Relaxed structures from a DFT study of interstitial N at the (103)[010] symmetric tilt grain boundary in C11b WSi2

They can include metastable forms and reference structures, such as a clean host or a free molecule. Learned potentials proposed many of the starting structures, and made any amorphous part.

A periodic cell (NSi140W70), relaxed in r2SCAN with the first 15 atoms held:
211
Lattice="8.029 -6.1993 0 8.029 6.1993 0 0 0 28.3494" pbc="T T T"
Si 8.029 -5.702 0
W 6.423 -3.681 0
W 9.635 -3.681 0
Si 4.817 -1.635 0
Si 8.029 -1.635 0
Si 11.241 -1.635 0
Si 3.212 0.497 0
Si 6.423 0.497 0
Si 9.635 0.497 0
Si 12.846 0.497 0
W 4.817 2.518 0
W 8.029 2.518 0
W 11.241 2.518 0
Si 6.423 4.564 0
Si 9.635 4.564 0
Si 8.028 -4.108 2.023
Si 3.212 -2.026 2.022
Si 6.423 -2.025 2.022
Si 9.635 -2.025 2.022
Si 12.847 -2.025 2.022
W 1.606 0.029 2.037
W 4.82 0.029 2.039
W 8.031 0.03 2.043
W 11.239 0.03 2.043
W 14.45 0.029 2.038
Si 3.213 2.092 2.023
Si 6.426 2.091 2.024
Si 9.635 2.09 2.025
Si 12.844 2.091 2.024
Si 8.03 4.173 2.022
Si 6.418 -4.513 4.048
Si 9.635 -4.512 4.045
W 4.815 -2.456 4.049
W 8.028 -2.455 4.047
W 11.243 -2.455 4.047
Si 3.214 -0.399 4.037
Si 6.424 -0.4 4.043
Si 9.635 -0.4 4.045
Si 12.846 -0.4 4.043
Si 4.824 1.687 4.048
W 6.426 3.743 4.049
Si 8.027 5.801 4.037
Si 8.031 1.683 4.058
Si 11.239 1.683 4.059
W 9.635 3.744 4.05
W 8.019 -4.946 6.048
W 3.222 1.254 6.048
Si 6.419 -2.887 6.055
Si 9.635 -2.883 6.051
Si 1.606 -0.814 6.066
Si 4.821 -0.813 6.073
Si 8.028 -0.812 6.081
Si 11.242 -0.812 6.081
Si 14.449 -0.813 6.073
W 6.425 1.247 6.071
W 9.635 1.246 6.078
W 12.845 1.247 6.071
Si 4.822 3.312 6.055
Si 8.028 3.306 6.058
Si 11.242 3.306 6.058
Si 1.606 0.849 7.971
Si 4.817 -3.311 8.111
Si 8.018 -3.301 8.101
Si 11.251 -3.301 8.101
W 3.207 -1.235 8.098
W 6.414 -1.249 8.095
W 9.635 -1.248 8.088
W 12.856 -1.249 8.095
Si 4.821 0.823 8.059
Si 8.024 0.804 8.089
Si 11.245 0.804 8.089
Si 14.449 0.823 8.059
Si 6.424 2.889 8.111
Si 9.635 2.879 8.098
W 8.034 4.964 8.098
Si 7.966 -5.834 10.06
W 6.446 -3.753 10.128
W 9.635 -3.637 10.121
Si 4.815 -1.704 10.118
Si 8.025 -1.67 10.12
Si 11.244 -1.67 10.12
Si 3.275 0.365 10.059
Si 6.413 0.397 10.12
Si 9.635 0.396 10.128
Si 12.856 0.397 10.12
W 4.794 2.447 10.128
W 8.015 2.436 10.122
W 11.254 2.437 10.121
Si 9.634 4.41 10.092
Si 6.425 4.495 10.118
N 1.606 0.504 10.654
W 4.782 -0.027 12.116
W 8.003 -0.003 12.137
W 11.266 -0.003 12.136
W 14.488 -0.027 12.116
Si 8.028 -4.127 12.228
Si 3.193 -2.077 12.15
Si 6.419 -2.069 12.158
Si 12.85 -2.069 12.158
Si 9.635 -2.05 12.159
Si 6.41 2.032 12.152
Si 9.634 2.014 12.17
Si 12.859 2.032 12.152
Si 3.212 2.073 12.228
Si 8.048 4.123 12.15
W 1.606 -0.018 12.612
Si 6.411 -4.537 14.192
W 4.836 -2.515 14.19
W 8.015 -2.454 14.209
W 11.255 -2.454 14.209
Si 6.429 -0.457 14.193
Si 12.84 -0.456 14.193
Si 9.634 -0.442 14.199
Si 8.032 1.638 14.195
Si 11.237 1.637 14.195
Si 4.83 1.662 14.192
W 6.404 3.684 14.19
W 9.635 3.664 14.205
Si 9.635 -4.379 14.256
Si 3.372 -0.512 14.258
Si 7.868 5.687 14.258
Si 8.021 -4.142 16.229
Si 3.218 -2.091 16.223
Si 6.425 -2.066 16.231
Si 12.844 -2.066 16.231
Si 9.634 -2.045 16.239
W 1.606 -0.003 16.195
W 4.821 -0.006 16.233
W 14.449 -0.006 16.233
Si 6.427 2.043 16.225
Si 9.634 2.034 16.223
Si 12.842 2.043 16.225
Si 3.218 2.058 16.229
Si 8.022 4.109 16.224
W 8.028 -0.006 16.262
W 11.242 -0.006 16.262
Si 8.034 -5.789 18.231
W 6.42 -3.726 18.245
W 9.634 -3.732 18.241
Si 3.206 0.41 18.231
W 4.82 2.474 18.245
W 8.032 2.485 18.248
W 11.237 2.485 18.248
Si 4.82 -1.664 18.261
Si 8.028 -1.665 18.264
Si 11.241 -1.665 18.264
Si 6.435 0.425 18.257
Si 9.634 0.418 18.252
Si 12.834 0.425 18.257
Si 6.42 4.535 18.261
Si 9.634 4.546 18.255
Si 4.817 -3.292 20.259
Si 8.029 -3.292 20.257
Si 11.24 -3.292 20.257
W 3.212 -1.23 20.263
W 6.422 -1.232 20.27
W 9.634 -1.233 20.272
W 12.847 -1.232 20.27
Si 1.606 0.829 20.274
Si 4.815 0.826 20.276
Si 8.03 0.829 20.28
Si 11.239 0.829 20.28
Si 14.454 0.826 20.276
Si 6.423 2.908 20.259
Si 9.635 2.909 20.259
W 8.029 4.97 20.263
W 8.029 -4.94 22.282
Si 6.423 -2.879 22.297
Si 9.634 -2.879 22.297
Si 1.606 -0.799 22.276
Si 4.817 -0.799 22.278
Si 8.029 -0.8 22.279
Si 11.24 -0.8 22.279
Si 14.452 -0.799 22.278
W 3.211 1.259 22.282
W 6.423 1.26 22.284
W 9.634 1.261 22.285
W 12.846 1.26 22.284
Si 4.817 3.32 22.297
Si 8.029 3.321 22.297
Si 11.24 3.321 22.297
Si 6.424 -4.507 24.295
Si 9.635 -4.507 24.294
W 4.817 -2.448 24.304
W 8.029 -2.448 24.305
W 11.24 -2.448 24.305
Si 3.211 -0.391 24.308
Si 6.423 -0.392 24.308
Si 9.634 -0.391 24.309
Si 12.846 -0.392 24.309
Si 4.817 1.692 24.295
Si 8.028 1.692 24.295
Si 11.241 1.692 24.295
W 6.423 3.752 24.304
W 9.635 3.752 24.304
Si 8.029 5.808 24.308
Si 8.029 -4.104 26.324
Si 3.212 -2.021 26.328
Si 6.423 -2.021 26.328
Si 9.635 -2.021 26.328
Si 12.847 -2.021 26.328
W 1.605 0.034 26.309
W 4.816 0.034 26.309
W 8.027 0.034 26.311
W 11.24 0.034 26.311
W 14.452 0.034 26.309
Si 3.211 2.095 26.324
Si 6.423 2.095 26.324
Si 9.635 2.095 26.325
Si 12.847 2.095 26.324
Si 8.029 4.178 26.328

A periodic cell (NSi140W70), relaxed in r2SCAN with the first 15 atoms held:
211
Lattice="8.029 -6.1993 0 8.029 6.1993 0 0 0 28.3494" pbc="T T T"
Si 8.029 -5.702 0
W 6.423 -3.681 0
W 9.635 -3.681 0
Si 4.817 -1.635 0
Si 8.029 -1.635 0
Si 11.241 -1.635 0
Si 3.212 0.497 0
Si 6.423 0.497 0
Si 9.635 0.497 0
Si 12.846 0.497 0
W 4.817 2.518 0
W 8.029 2.518 0
W 11.241 2.518 0
Si 6.423 4.564 0
Si 9.635 4.564 0
Si 8.029 -4.112 2.025
Si 3.211 -2.03 2.022
Si 6.423 -2.03 2.023
Si 9.635 -2.029 2.023
Si 12.847 -2.03 2.023
W 1.605 0.026 2.041
W 4.817 0.026 2.037
W 8.029 0.025 2.04
W 11.239 0.025 2.04
W 14.452 0.026 2.037
Si 3.212 2.087 2.025
Si 6.424 2.087 2.025
Si 9.635 2.087 2.026
Si 12.845 2.087 2.025
Si 8.03 4.169 2.022
W 4.814 -2.462 4.044
W 8.03 -2.462 4.048
W 11.24 -2.462 4.048
Si 3.21 -0.405 4.041
Si 6.422 -0.407 4.042
Si 9.635 -0.406 4.044
Si 12.847 -0.407 4.042
W 6.427 3.738 4.044
W 9.635 3.739 4.049
Si 8.031 5.794 4.041
Si 6.423 -4.521 4.055
Si 9.635 -4.52 4.056
Si 4.817 1.678 4.055
Si 8.031 1.677 4.059
Si 11.239 1.677 4.059
W 8.03 -4.956 6.07
Si 6.417 -2.899 6.053
Si 9.635 -2.895 6.056
Si 1.606 -0.82 6.078
Si 4.807 -0.819 6.07
Si 8.027 -0.819 6.074
Si 11.242 -0.818 6.074
Si 14.463 -0.819 6.07
W 3.211 1.244 6.07
W 6.422 1.239 6.065
W 9.635 1.236 6.075
W 12.847 1.24 6.064
Si 4.824 3.3 6.053
Si 8.032 3.3 6.059
Si 11.237 3.3 6.058
Si 4.801 -3.318 8.102
Si 8.027 -3.316 8.091
Si 11.243 -3.316 8.091
W 3.202 -1.255 8.089
W 6.402 -1.255 8.062
W 12.867 -1.255 8.062
W 9.635 -1.245 8.111
Si 1.605 0.809 8.082
Si 4.812 0.806 8.078
Si 8.003 0.8 8.077
Si 11.266 0.8 8.077
Si 14.457 0.806 8.078
Si 6.44 2.881 8.103
Si 9.635 2.877 8.117
W 8.038 4.944 8.089
Si 9.635 0.405 10.029
Si 8.034 -5.8 10.114
W 6.401 -3.754 10.105
W 9.635 -3.712 10.123
Si 4.801 -1.682 10.102
Si 7.916 -1.727 10.05
Si 11.353 -1.728 10.05
Si 3.206 0.399 10.114
Si 6.418 0.392 10.112
Si 12.851 0.393 10.112
W 4.84 2.445 10.105
W 8.04 2.429 10.135
W 11.229 2.429 10.135
Si 6.439 4.518 10.102
Si 9.634 4.506 10.12
N 9.635 -0.506 11.56
Si 8.002 -4.159 12.137
Si 9.635 -2.169 12.149
W 1.605 -0.002 12.136
W 4.772 -0.024 12.084
W 14.497 -0.024 12.084
Si 3.238 2.04 12.137
Si 3.208 -2.076 12.158
Si 6.409 -2.073 12.15
Si 12.86 -2.073 12.15
Si 6.384 2.078 12.165
Si 9.634 2.059 12.233
Si 12.884 2.078 12.165
Si 8.031 4.123 12.158
W 7.805 0.068 12.253
W 11.464 0.067 12.253
Si 6.438 -4.518 14.174
Si 9.635 -4.531 14.178
W 4.827 -2.473 14.192
W 8.036 -2.472 14.169
W 11.234 -2.472 14.169
Si 3.212 -0.462 14.172
Si 6.388 -0.454 14.245
Si 12.881 -0.454 14.245
Si 4.803 1.681 14.174
Si 8.004 1.66 14.212
Si 11.266 1.66 14.212
W 6.413 3.726 14.192
W 9.635 3.732 14.197
Si 8.028 5.737 14.172
Si 9.635 -0.409 14.251
Si 8.034 -4.134 16.206
Si 6.437 -2.054 16.224
Si 9.635 -2.05 16.227
Si 12.833 -2.054 16.224
Si 3.213 -2.047 16.213
W 1.607 0.013 16.234
W 4.833 0.014 16.213
W 14.438 0.014 16.213
Si 3.207 2.066 16.206
Si 6.429 2.063 16.219
Si 9.635 2.063 16.224
Si 12.84 2.063 16.219
Si 8.028 4.152 16.213
W 8.039 0.004 16.293
W 11.232 0.003 16.293
Si 8.036 -5.764 18.237
W 6.429 -3.713 18.239
W 9.635 -3.714 18.244
Si 3.205 0.435 18.237
Si 6.423 0.432 18.247
Si 12.848 0.432 18.247
W 4.813 2.486 18.239
W 8.026 2.496 18.246
W 11.244 2.496 18.246
Si 9.635 4.548 18.248
Si 4.818 -1.651 18.252
Si 8.033 -1.652 18.265
Si 11.237 -1.652 18.265
Si 9.635 0.425 18.254
Si 6.423 4.548 18.252
Si 4.82 -3.282 20.253
Si 8.031 -3.283 20.254
Si 11.24 -3.283 20.254
W 3.213 -1.22 20.264
W 6.419 -1.221 20.269
W 9.635 -1.22 20.28
W 12.851 -1.221 20.269
Si 1.606 0.837 20.272
Si 4.816 0.838 20.272
Si 8.028 0.839 20.276
Si 11.242 0.839 20.276
Si 14.454 0.838 20.272
Si 6.421 2.918 20.253
Si 9.635 2.92 20.253
W 8.028 4.979 20.264
W 8.029 -4.933 22.284
Si 6.424 -2.872 22.295
Si 9.635 -2.872 22.297
Si 1.606 -0.792 22.274
Si 4.816 -0.792 22.276
Si 8.028 -0.792 22.277
Si 11.242 -0.792 22.277
Si 14.454 -0.792 22.276
W 3.211 1.266 22.284
W 6.422 1.267 22.283
W 9.635 1.268 22.284
W 12.848 1.267 22.283
Si 4.817 3.327 22.295
Si 8.029 3.328 22.294
Si 11.241 3.328 22.294
Si 6.424 -4.502 24.294
Si 9.635 -4.502 24.294
W 4.818 -2.443 24.304
W 8.029 -2.443 24.306
W 11.241 -2.443 24.306
Si 3.212 -0.387 24.307
Si 6.423 -0.387 24.308
Si 9.635 -0.387 24.308
Si 12.847 -0.387 24.308
Si 4.817 1.697 24.294
Si 8.029 1.697 24.293
Si 11.242 1.697 24.294
W 6.423 3.757 24.304
W 9.635 3.756 24.305
Si 8.029 5.812 24.307
Si 8.029 -4.102 26.324
Si 3.212 -2.019 26.328
Si 6.423 -2.019 26.328
Si 9.635 -2.019 26.328
Si 12.847 -2.019 26.328
W 1.605 0.036 26.312
W 4.817 0.037 26.31
W 8.028 0.037 26.311
W 11.24 0.037 26.312
W 14.452 0.037 26.31
Si 3.212 2.098 26.324
Si 6.423 2.098 26.324
Si 9.635 2.098 26.324
Si 12.847 2.098 26.324
Si 8.029 4.181 26.328

A slab (NSi140W70), relaxed in r2SCAN with the first 15 atoms held:
211
Lattice="8.029 -6.1993 0 8.029 6.1993 0 0 0 39.41" pbc="T T F"
Si 8.028 -5.709 20.717
W 6.422 -3.69 20.716
W 9.634 -3.69 20.716
Si 4.816 -1.646 20.717
Si 8.028 -1.646 20.717
Si 11.24 -1.646 20.717
Si 3.211 0.49 20.717
Si 6.422 0.49 20.717
Si 9.634 0.49 20.717
Si 12.845 0.49 20.717
W 4.816 2.509 20.716
W 8.028 2.509 20.716
W 11.24 2.509 20.716
Si 6.422 4.553 20.717
Si 9.634 4.553 20.717
Si 3.217 -0.509 6.492
Si 6.428 -0.509 6.492
Si 9.64 -0.509 6.492
Si 12.851 -0.509 6.492
Si 8.034 5.69 6.492
Si 6.42 -4.495 6.583
Si 9.632 -4.495 6.583
Si 4.814 1.704 6.583
Si 8.026 1.705 6.583
Si 11.238 1.704 6.583
W 4.821 -2.533 6.665
W 8.033 -2.533 6.665
W 11.244 -2.533 6.665
W 6.427 3.667 6.665
W 9.639 3.667 6.665
W 1.607 -0.011 8.547
W 4.819 -0.011 8.547
W 8.03 -0.011 8.547
W 11.242 -0.011 8.547
W 14.453 -0.011 8.547
Si 8.031 -4.153 8.561
Si 3.214 -2.098 8.558
Si 6.425 -2.098 8.558
Si 9.637 -2.098 8.558
Si 12.849 -2.098 8.558
Si 3.213 2.047 8.561
Si 6.425 2.047 8.561
Si 9.637 2.047 8.561
Si 12.848 2.047 8.561
Si 8.031 4.101 8.558
Si 8.03 -5.79 10.569
W 6.424 -3.73 10.616
W 9.636 -3.73 10.616
Si 4.819 -1.667 10.593
Si 8.03 -1.667 10.593
Si 11.242 -1.667 10.593
Si 3.213 0.41 10.569
Si 6.425 0.41 10.569
Si 9.636 0.41 10.569
Si 12.848 0.41 10.569
W 4.819 2.469 10.616
W 8.03 2.469 10.616
W 11.242 2.469 10.616
Si 6.425 4.533 10.593
Si 9.636 4.533 10.593
Si 4.819 -3.307 12.605
Si 8.03 -3.307 12.605
Si 11.242 -3.307 12.605
W 3.213 -1.245 12.618
W 6.425 -1.245 12.618
W 9.636 -1.245 12.618
W 12.848 -1.245 12.618
Si 1.607 0.815 12.618
Si 4.819 0.815 12.618
Si 8.03 0.815 12.618
Si 11.242 0.815 12.618
Si 14.453 0.815 12.618
Si 6.425 2.892 12.605
Si 9.636 2.892 12.605
W 8.03 4.955 12.618
W 8.03 -4.953 14.643
Si 6.424 -2.893 14.648
Si 9.636 -2.893 14.648
Si 1.607 -0.813 14.626
Si 4.819 -0.813 14.626
Si 8.03 -0.813 14.626
Si 11.242 -0.813 14.626
Si 14.453 -0.813 14.626
W 3.213 1.246 14.643
W 6.424 1.246 14.643
W 9.636 1.246 14.643
W 12.848 1.246 14.643
Si 4.818 3.307 14.648
Si 8.03 3.307 14.648
Si 11.242 3.307 14.648
Si 6.424 -4.522 16.65
Si 9.636 -4.522 16.65
W 4.818 -2.461 16.665
W 8.03 -2.461 16.665
W 11.241 -2.461 16.665
Si 3.212 -0.406 16.666
Si 6.424 -0.406 16.666
Si 9.636 -0.406 16.666
Si 12.847 -0.406 16.666
Si 4.818 1.677 16.65
Si 8.03 1.677 16.65
Si 11.242 1.677 16.65
W 6.424 3.739 16.665
W 9.636 3.739 16.665
Si 8.03 5.793 16.666
Si 8.03 -4.115 18.687
Si 3.212 -2.034 18.689
Si 6.424 -2.034 18.689
Si 9.635 -2.034 18.689
Si 12.847 -2.034 18.689
W 1.607 0.023 18.677
W 4.819 0.023 18.678
W 8.03 0.023 18.677
W 11.242 0.023 18.678
W 14.454 0.023 18.677
Si 3.212 2.084 18.687
Si 6.424 2.084 18.687
Si 9.636 2.084 18.687
Si 12.847 2.084 18.687
Si 8.03 4.165 18.689
Si 8.027 -4.115 22.747
Si 3.209 -2.034 22.745
Si 6.421 -2.034 22.745
Si 9.632 -2.034 22.745
Si 12.843 -2.034 22.745
Si 3.209 2.085 22.747
Si 6.421 2.085 22.747
Si 9.632 2.085 22.747
Si 12.844 2.085 22.747
Si 8.026 4.166 22.744
W 1.602 0.023 22.756
W 4.813 0.023 22.757
W 8.025 0.023 22.756
W 11.236 0.024 22.757
W 14.448 0.023 22.756
Si 6.42 -4.517 24.784
Si 9.632 -4.517 24.784
W 4.815 -2.459 24.766
W 8.027 -2.46 24.768
W 11.238 -2.46 24.766
Si 3.21 -0.403 24.767
Si 6.421 -0.404 24.768
Si 9.632 -0.404 24.768
Si 12.843 -0.403 24.767
Si 4.815 1.681 24.782
Si 8.027 1.68 24.783
Si 11.238 1.681 24.783
W 6.421 3.741 24.767
W 9.632 3.741 24.767
Si 8.027 5.796 24.767
W 8.027 -4.95 26.798
Si 6.421 -2.89 26.79
Si 9.632 -2.89 26.79
Si 1.605 -0.811 26.802
Si 4.815 -0.813 26.805
Si 8.027 -0.816 26.809
Si 11.238 -0.813 26.805
Si 14.448 -0.811 26.802
W 3.209 1.249 26.795
W 6.419 1.248 26.794
W 9.634 1.248 26.794
W 12.844 1.249 26.795
Si 4.815 3.309 26.787
Si 8.027 3.308 26.787
Si 11.237 3.309 26.787
Si 4.807 -3.29 28.837
Si 8.027 -3.296 28.849
Si 11.246 -3.29 28.837
W 3.205 -1.235 28.797
W 6.417 -1.245 28.802
W 9.636 -1.244 28.801
W 12.848 -1.235 28.796
Si 1.611 0.83 28.81
Si 4.815 0.825 28.818
Si 8.027 0.823 28.811
Si 11.239 0.825 28.817
Si 14.442 0.831 28.809
Si 6.422 2.902 28.834
Si 9.632 2.902 28.834
W 8.027 4.974 28.799
Si 8.027 -5.791 30.808
Si 8.026 -1.631 30.843
W 8.027 2.478 30.834
Si 6.432 4.53 30.848
Si 9.62 4.53 30.85
W 6.421 -3.728 30.891
W 9.634 -3.727 30.892
Si 4.798 -1.669 30.857
Si 11.256 -1.667 30.855
Si 3.207 0.394 30.856
Si 6.412 0.394 30.855
Si 9.641 0.394 30.854
Si 12.847 0.393 30.855
W 4.816 2.478 30.86
W 11.238 2.477 30.86
W 4.79 -0.047 32.748
W 8.028 -0.001 32.738
W 11.262 -0.045 32.747
W 1.514 -0.001 32.772
W 14.542 0.001 32.772
Si 8.02 4.062 32.833
Si 8.027 -3.808 32.872
Si 3.181 -2.009 32.869
Si 6.387 -1.952 32.858
Si 12.862 -2.01 32.868
Si 9.665 -1.95 32.856
Si 3.279 1.971 32.944
Si 6.392 2.004 32.925
Si 9.664 2.007 32.925
Si 12.782 1.97 32.942
N 8.028 -5.28 33.789

A slab (NSi140W70), relaxed in r2SCAN with the first 15 atoms held:
211
Lattice="8.029 -6.1993 0 8.029 6.1993 0 0 0 39.41" pbc="T T F"
Si 8.028 -5.709 20.717
W 6.422 -3.69 20.716
W 9.634 -3.69 20.716
Si 4.816 -1.646 20.717
Si 8.028 -1.646 20.717
Si 11.24 -1.646 20.717
Si 3.211 0.49 20.717
Si 6.422 0.49 20.717
Si 9.634 0.49 20.717
Si 12.845 0.49 20.717
W 4.816 2.509 20.716
W 8.028 2.509 20.716
W 11.24 2.509 20.716
Si 6.422 4.553 20.717
Si 9.634 4.553 20.717
N 9.636 -3.5 5.669
Si 1.608 1.064 6.226
Si 6.508 -0.507 6.446
Si 12.767 -0.506 6.447
Si 3.304 -0.518 6.452
Si 7.942 5.681 6.452
Si 6.481 -4.453 6.584
W 8.157 -2.515 6.626
W 11.116 -2.515 6.627
Si 9.637 -0.332 6.555
Si 4.76 1.747 6.587
Si 7.958 1.695 6.556
Si 11.314 1.695 6.556
W 4.858 -2.505 6.67
W 6.388 3.694 6.67
W 9.637 3.658 6.654
Si 8.066 -4.162 8.547
Si 3.207 -2.094 8.549
W 4.827 -0.002 8.542
W 14.446 -0.003 8.541
Si 3.177 2.038 8.548
Si 9.637 2.056 8.543
Si 8.038 4.105 8.549
Si 6.424 -2.087 8.566
Si 9.636 -2.078 8.596
Si 12.848 -2.087 8.566
W 1.607 -0.018 8.572
W 8.032 -0.015 8.563
W 11.241 -0.014 8.564
Si 6.419 2.051 8.554
Si 12.855 2.051 8.554
Si 8.027 -5.791 10.564
W 6.433 -3.729 10.611
W 9.636 -3.719 10.615
Si 4.818 -1.666 10.59
Si 8.028 -1.665 10.602
Si 11.245 -1.665 10.602
Si 3.216 0.408 10.564
Si 6.422 0.418 10.576
Si 9.636 0.415 10.583
Si 12.85 0.418 10.576
W 4.81 2.471 10.611
W 8.027 2.469 10.614
W 11.246 2.469 10.615
Si 6.426 4.534 10.59
Si 9.636 4.531 10.589
Si 4.82 -3.305 12.602
Si 8.029 -3.304 12.608
Si 11.243 -3.304 12.608
W 3.214 -1.241 12.619
W 6.423 -1.242 12.621
W 9.636 -1.241 12.623
W 12.85 -1.242 12.621
Si 1.607 0.812 12.616
Si 4.815 0.819 12.618
Si 8.029 0.819 12.62
Si 11.243 0.819 12.62
Si 14.458 0.819 12.618
Si 6.424 2.895 12.602
Si 9.636 2.893 12.602
W 8.029 4.958 12.619
W 8.031 -4.95 14.645
Si 6.424 -2.89 14.649
Si 9.636 -2.892 14.65
Si 1.607 -0.811 14.626
Si 4.818 -0.81 14.627
Si 8.03 -0.81 14.628
Si 11.243 -0.81 14.628
Si 14.454 -0.811 14.627
W 3.212 1.25 14.645
W 6.424 1.249 14.644
W 9.636 1.249 14.644
W 12.849 1.249 14.643
Si 4.82 3.309 14.649
Si 8.03 3.309 14.648
Si 11.242 3.309 14.648
Si 6.425 -4.52 16.651
Si 9.636 -4.52 16.652
W 4.819 -2.459 16.666
W 8.03 -2.459 16.667
W 11.242 -2.459 16.667
Si 3.213 -0.404 16.666
Si 6.424 -0.404 16.666
Si 9.636 -0.404 16.667
Si 12.848 -0.404 16.666
Si 4.818 1.679 16.651
Si 8.03 1.68 16.651
Si 11.242 1.68 16.651
W 6.425 3.74 16.666
W 9.636 3.741 16.665
Si 8.03 5.795 16.666
Si 8.03 -4.114 18.688
Si 3.213 -2.033 18.69
Si 6.425 -2.033 18.69
Si 9.636 -2.033 18.69
Si 12.848 -2.033 18.69
W 1.608 0.024 18.678
W 4.82 0.024 18.678
W 8.032 0.024 18.678
W 11.243 0.024 18.677
W 14.455 0.024 18.678
Si 3.213 2.086 18.688
Si 6.424 2.086 18.688
Si 9.636 2.086 18.687
Si 12.848 2.086 18.688
Si 8.03 4.167 18.69
Si 8.026 -4.116 22.747
Si 3.209 -2.036 22.746
Si 6.42 -2.036 22.746
Si 9.632 -2.036 22.746
Si 12.843 -2.036 22.746
Si 3.209 2.083 22.747
Si 6.42 2.083 22.747
Si 9.632 2.083 22.747
Si 12.844 2.083 22.747
Si 8.026 4.164 22.746
W 1.601 0.022 22.754
W 4.812 0.022 22.754
W 8.024 0.022 22.754
W 11.235 0.022 22.754
W 14.447 0.022 22.754
Si 6.42 -4.52 24.784
Si 9.632 -4.52 24.784
W 4.815 -2.461 24.765
W 8.026 -2.461 24.765
W 11.238 -2.461 24.765
Si 3.209 -0.405 24.767
Si 6.42 -0.405 24.767
Si 9.632 -0.405 24.767
Si 12.843 -0.405 24.767
Si 4.814 1.679 24.784
Si 8.026 1.679 24.784
Si 11.238 1.679 24.784
W 6.42 3.738 24.765
W 9.632 3.738 24.765
Si 8.026 5.794 24.767
W 8.026 -4.952 26.793
Si 6.42 -2.892 26.789
Si 9.632 -2.892 26.789
Si 1.603 -0.815 26.805
Si 4.815 -0.815 26.805
Si 8.026 -0.815 26.805
Si 11.238 -0.815 26.805
Si 14.449 -0.815 26.805
W 3.209 1.247 26.793
W 6.42 1.247 26.793
W 9.632 1.247 26.793
W 12.844 1.247 26.793
Si 4.814 3.307 26.789
Si 8.026 3.307 26.789
Si 11.238 3.307 26.789
Si 4.815 -3.297 28.841
Si 8.027 -3.297 28.841
Si 11.238 -3.297 28.841
W 3.209 -1.237 28.794
W 6.42 -1.237 28.794
W 9.632 -1.237 28.794
W 12.844 -1.237 28.794
Si 1.603 0.826 28.817
Si 4.815 0.826 28.817
Si 8.027 0.826 28.817
Si 11.238 0.826 28.817
Si 14.45 0.826 28.817
Si 6.421 2.902 28.841
Si 9.632 2.902 28.841
W 8.026 4.962 28.794
Si 4.815 -1.66 30.849
Si 8.027 -1.66 30.849
Si 11.238 -1.66 30.849
Si 6.421 4.54 30.849
Si 9.633 4.54 30.849
Si 8.027 -5.804 30.851
W 6.42 -3.717 30.863
W 9.632 -3.717 30.863
Si 3.21 0.395 30.851
Si 6.421 0.395 30.851
Si 9.633 0.395 30.851
Si 12.844 0.395 30.851
W 4.815 2.482 30.863
W 8.026 2.482 30.863
W 11.238 2.482 30.863
W 1.606 -0.04 32.744
W 4.817 -0.04 32.744
W 8.029 -0.04 32.744
W 11.24 -0.04 32.744
W 14.452 -0.04 32.744
Si 3.205 -2.002 32.827
Si 6.416 -2.002 32.827
Si 9.628 -2.002 32.827
Si 12.839 -2.002 32.827
Si 8.022 4.197 32.827
Si 8.03 -4.216 32.918
Si 3.212 1.984 32.918
Si 6.424 1.984 32.918
Si 9.636 1.984 32.918
Si 12.847 1.984 32.918
